Relaxed surfaces of ReTa3 (Fm-3m)

Miller indices refer to the conventional cell with roughly a = 6.4 Å. A slab's termination, or an adsorbate's site, needn't be the most stable one. Unless it was free, the lattice is the bulk crystal's, which may come from another functional.

A (110) slab (7 Re and 21 Ta atoms), relaxed in PBEsol:
28
Lattice="4.5467 0 0 0 6.43 0 0 0 28.54" pbc="T T F"
Ta 0 3.215 7.395
Ta 2.273 1.572 7.496
Ta 2.273 4.858 7.496
Re 0 0 7.624
Ta 2.273 0 9.735
Ta 0 1.624 9.72
Re 2.273 3.215 9.695
Ta 0 4.806 9.72
Re 0 0 12.001
Ta 2.273 1.609 12.001
Ta 0 3.215 11.994
Ta 2.273 4.821 12.001
Ta 2.273 0 14.27
Ta 0 1.607 14.27
Re 2.273 3.215 14.27
Ta 0 4.823 14.27
Re 0 0 16.539
Ta 2.273 1.609 16.539
Ta 0 3.215 16.546
Ta 2.273 4.821 16.539
Ta 2.273 0 18.805
Ta 0 1.624 18.82
Re 2.273 3.215 18.845
Ta 0 4.806 18.82
Re 0 0 20.916
Ta 2.273 1.572 21.044
Ta 2.273 4.858 21.044
Ta 0 3.215 21.145

A (310) slab (11 Re and 33 Ta atoms), relaxed in PBEsol:
44
Lattice="6.43 0 0 0 10.1667 0 0 0 25.0667" pbc="T T F"
Ta 3.215 0.301 7.523
Ta 1.611 5.033 7.614
Ta 4.819 5.033 7.614
Re 0 10.128 7.752
Ta 0 3.028 8.353
Ta 1.622 8.241 8.42
Ta 4.808 8.241 8.42
Re 3.215 3.11 8.539
Re 0 6.085 9.443
Ta 3.215 6.127 9.416
Ta 1.616 1.046 9.523
Ta 4.814 1.046 9.523
Ta 1.599 4.076 10.507
Ta 4.831 4.076 10.507
Ta 0 9.129 10.493
Re 3.215 9.168 10.455
Re 0 2.039 11.549
Ta 1.61 7.111 11.497
Ta 4.82 7.111 11.497
Ta 3.215 2.059 11.563
Ta 1.61 0 12.533
Ta 4.82 0 12.533
Ta 0 5.083 12.533
Re 3.215 5.083 12.533
Re 0 8.128 13.518
Ta 3.215 8.108 13.504
Ta 1.61 3.056 13.57
Ta 4.82 3.056 13.57
Ta 0 1.038 14.574
Re 3.215 0.998 14.611
Ta 1.599 6.091 14.56
Ta 4.831 6.091 14.56
Ta 1.616 9.121 15.544
Ta 4.814 9.121 15.544
Re 0 4.082 15.624
Ta 3.215 4.04 15.651
Re 3.215 7.057 16.528
Ta 1.622 1.925 16.647
Ta 4.808 1.925 16.647
Ta 0 7.139 16.714
Re 0 0.039 17.315
Ta 1.611 5.134 17.453
Ta 4.819 5.134 17.453
Ta 3.215 9.865 17.544

A (211) slab (8 Re and 24 Ta atoms), relaxed in PBEsol:
32
Lattice="4.5467 0 0 0 11.137 0 0 0 24.0876" pbc="T T F"
Ta 0 2.085 7.47
Ta 0 4.771 7.589
Ta 0 10.401 7.593
Re 0 7.54 7.762
Ta 2.273 0.951 8.718
Ta 2.273 6.464 8.748
Ta 2.273 9.266 8.658
Re 2.273 3.7 8.77
Re 0 0.025 10.049
Ta 0 2.774 10.084
Ta 0 5.558 10.076
Ta 0 8.391 10.101
Ta 2.273 1.844 11.37
Ta 2.273 4.635 11.405
Re 2.273 7.436 11.386
Ta 2.273 10.21 11.366
Ta 0 0.927 12.721
Re 0 3.701 12.702
Ta 0 6.503 12.683
Ta 0 9.293 12.718
Ta 2.273 2.746 13.986
Ta 2.273 5.579 14.012
Ta 2.273 8.363 14.003
Re 2.273 11.112 14.039
Ta 0 4.673 15.339
Re 0 7.437 15.318
Ta 0 1.871 15.429
Ta 0 10.186 15.369
Re 2.273 3.597 16.326
Ta 2.273 0.736 16.494
Ta 2.273 6.366 16.499
Ta 2.273 9.052 16.618

A (531) slab (20 Re and 60 Ta atoms), relaxed in PBEsol:
80
Lattice="7.8751 0 0 2.625 15.5298 0 0 0 25.7686" pbc="T T F"
Ta 2.285 10.173 7.669
Ta 3.872 3.443 7.903
Ta 5.101 11.179 7.87
Re 6.424 4.292 8.256
Re 7.815 11.976 8.267
Ta 1.211 5.109 8.357
Ta 2.54 12.842 8.353
Ta 3.849 6.011 8.464
Ta 5.192 13.766 8.498
Ta 6.571 6.825 8.808
Ta 7.84 14.555 8.814
Re 1.32 7.759 9.138
Re 10.457 15.454 9.21
Ta 2.569 0.885 9.323
Ta 3.921 8.672 9.329
Ta 5.267 1.741 9.487
Ta 6.59 9.524 9.475
Ta 7.902 2.617 9.809
Ta 9.167 10.42 10.026
Re 2.639 3.553 10.153
Re 3.921 11.317 10.173
Ta 5.24 4.435 10.461
Ta 6.526 12.206 10.478
Ta 7.884 5.311 10.71
Ta 9.176 13.1 10.758
Ta 2.632 6.217 10.969
Ta 3.938 13.988 10.997
Re 5.245 7.111 11.217
Re 6.545 14.87 11.223
Ta 6.537 0.234 11.522
Ta 7.853 7.987 11.507
Ta 1.316 1.115 11.777
Ta 2.631 8.865 11.827
Ta 3.941 1.981 12.041
Ta 5.247 9.753 12.053
Re 6.557 2.857 12.313
Re 7.851 10.647 12.378
Ta 1.32 3.756 12.604
Ta 2.629 11.542 12.653
Ta 3.934 4.662 12.874
Ta 5.254 12.421 12.894
Ta 6.559 5.54 13.115
Ta 7.868 13.327 13.165
Re 1.336 6.436 13.391
Re 2.631 14.225 13.456
Ta 3.941 7.33 13.716
Ta 5.247 15.101 13.728
Ta 6.557 8.218 13.942
Ta 5.247 0.438 13.991
Ta 7.9 1.319 14.247
Ta 9.21 9.095 14.262
Re 2.643 2.213 14.545
Re 3.943 9.972 14.551
Ta 5.25 3.095 14.772
Ta 6.556 10.866 14.8
Ta 7.887 3.983 15.011
Ta 9.178 11.772 15.059
Ta 2.662 4.877 15.291
Ta 3.947 12.648 15.307
Re 5.266 5.766 15.596
Re 6.548 13.53 15.616
Ta 7.895 6.663 15.743
Ta 9.161 14.466 15.96
Ta 2.598 7.559 16.294
Ta 3.921 15.342 16.282
Ta 3.993 0.668 16.446
Ta 5.266 8.411 16.44
Re 6.605 1.628 16.559
Re 7.867 9.324 16.63
Ta 1.347 2.528 16.955
Ta 2.617 10.258 16.961
Ta 3.996 3.317 17.271
Ta 5.338 11.072 17.305
Ta 6.647 4.241 17.416
Ta 7.976 11.974 17.411
Re 1.373 5.107 17.502
Re 2.764 12.79 17.513
Ta 4.086 5.904 17.899
Ta 5.315 13.64 17.866
Ta 6.902 6.91 18.1

A (531) slab (10 Re and 30 Ta atoms), relaxed in PBEsol with the first 16 atoms held:
40
Lattice="7.8751 0 0 -1.3125 7.7649 0 0 0 25.4969" pbc="T T F"
Ta 3.938 7.321 10.711
Re 3.938 1.997 10.982
Ta 2.625 4.437 11.254
Ta 1.313 6.878 11.526
Ta 1.313 1.553 11.797
Re 0 3.993 12.069
Ta 6.563 6.434 12.341
Ta 6.563 1.109 12.613
Ta 5.25 3.55 12.884
Re 3.938 5.99 13.156
Ta 3.938 0.666 13.428
Ta 2.625 3.106 13.699
Ta 1.313 5.546 13.971
Re 1.313 0.222 14.243
Ta 0 2.662 14.515
Ta 6.563 5.103 14.786
Ta -0.101 1.271 7.652
Re 6.506 3.639 8.004
Ta 5.275 6.115 8.118
Ta 5.249 0.812 8.227
Ta 3.988 3.321 8.563
Re 2.714 5.754 8.932
Ta 2.625 0.401 9.073
Ta 1.331 2.903 9.253
Ta 0.049 5.365 9.55
Re -0.003 0.015 9.9
Ta 6.566 2.437 10.209
Ta 5.269 4.886 10.47
Ta 5.246 7.573 15.032
Re 5.246 2.224 15.344
Ta 3.923 4.673 15.513
Ta 2.591 7.058 16.009
Ta 2.621 1.775 16.16
Re 1.297 4.197 16.365
Ta -0.087 6.635 16.69
Ta -0.004 1.386 17.025
Ta 6.526 3.842 17.185
Re 5.233 6.282 17.254
Ta 5.304 1.03 17.638
Ta 3.835 3.602 17.842

A (331) slab (14 Re and 42 Ta atoms), relaxed in PBEsol:
56
Lattice="4.5467 0 0 0 19.8185 0 0 0 25.226" pbc="T T F"
Ta 0 3.056 7.677
Ta 2.273 1.41 7.928
Ta 0 11.396 8.063
Re 2.273 9.872 8.396
Re 0 19.816 8.402
Ta 0 8.375 8.595
Ta 2.273 18.228 8.622
Ta 2.273 6.731 8.817
Ta 0 16.65 8.862
Ta 0 5.235 9.328
Ta 2.273 15.079 9.31
Re 2.273 3.612 9.558
Re 0 13.573 9.73
Ta 2.273 12.031 9.981
Ta 0 2.075 10.098
Ta 2.273 0.501 10.435
Ta 0 10.437 10.444
Ta 2.273 8.845 10.77
Ta 0 18.723 10.792
Re 0 7.295 11.107
Re 2.273 17.18 11.12
Ta 2.273 5.749 11.471
Ta 0 15.641 11.487
Ta 0 4.197 11.856
Ta 2.273 14.098 11.874
Ta 2.273 2.631 12.237
Ta 0 12.525 12.256
Re 0 1.043 12.613
Re 2.273 10.952 12.613
Ta 0 9.38 12.97
Ta 2.273 19.273 12.989
Ta 2.273 7.806 13.352
Ta 0 17.707 13.37
Ta 0 6.263 13.739
Ta 2.273 16.155 13.755
Re 2.273 4.725 14.105
Re 0 14.609 14.119
Ta 0 3.182 14.434
Ta 2.273 13.059 14.456
Ta 2.273 1.586 14.791
Ta 0 11.468 14.782
Ta 0 0.011 15.128
Ta 2.273 9.873 15.245
Re 0 8.331 15.496
Re 2.273 18.292 15.667
Ta 2.273 6.825 15.916
Ta 0 16.67 15.898
Ta 0 5.255 16.364
Ta 2.273 15.173 16.409
Ta 2.273 3.677 16.604
Ta 0 13.53 16.631
Re 0 2.088 16.824
Re 2.273 12.033 16.83
Ta 0 10.508 17.163
Ta 2.273 0.676 17.298
Ta 0 18.849 17.549

A (331) slab (7 Re and 21 Ta atoms), relaxed in PBEsol with the first 10 atoms held:
28
Lattice="4.5467 0 0 2.2733 9.9092 0 0 0 24.8572" pbc="T T F"
Re 4.547 7.302 10.769
Ta 2.273 5.737 11.138
Ta 4.547 4.172 11.507
Ta 2.273 2.608 11.875
Re 4.547 1.043 12.244
Ta 4.547 9.388 12.613
Ta 2.273 7.823 12.982
Ta 4.547 6.258 13.351
Re 2.273 4.694 13.719
Ta 4.547 3.129 14.088
Ta 2.273 1.469 7.69
Re 2.273 9.855 8.03
Ta 4.547 8.353 8.26
Ta 2.273 6.711 8.507
Ta 4.546 5.181 8.951
Re 2.274 3.667 9.356
Ta 4.547 2.123 9.592
Ta 2.273 0.523 10.075
Ta 2.273 8.846 10.411
Ta 2.273 1.561 14.433
Ta 2.273 9.9 14.768
Re 4.546 8.362 15.274
Ta 2.273 6.753 15.505
Ta 4.546 5.22 16.013
Ta 2.273 3.635 16.25
Re 4.546 2.05 16.482
Ta 2.273 0.631 16.936
Ta 2.271 8.912 17.198
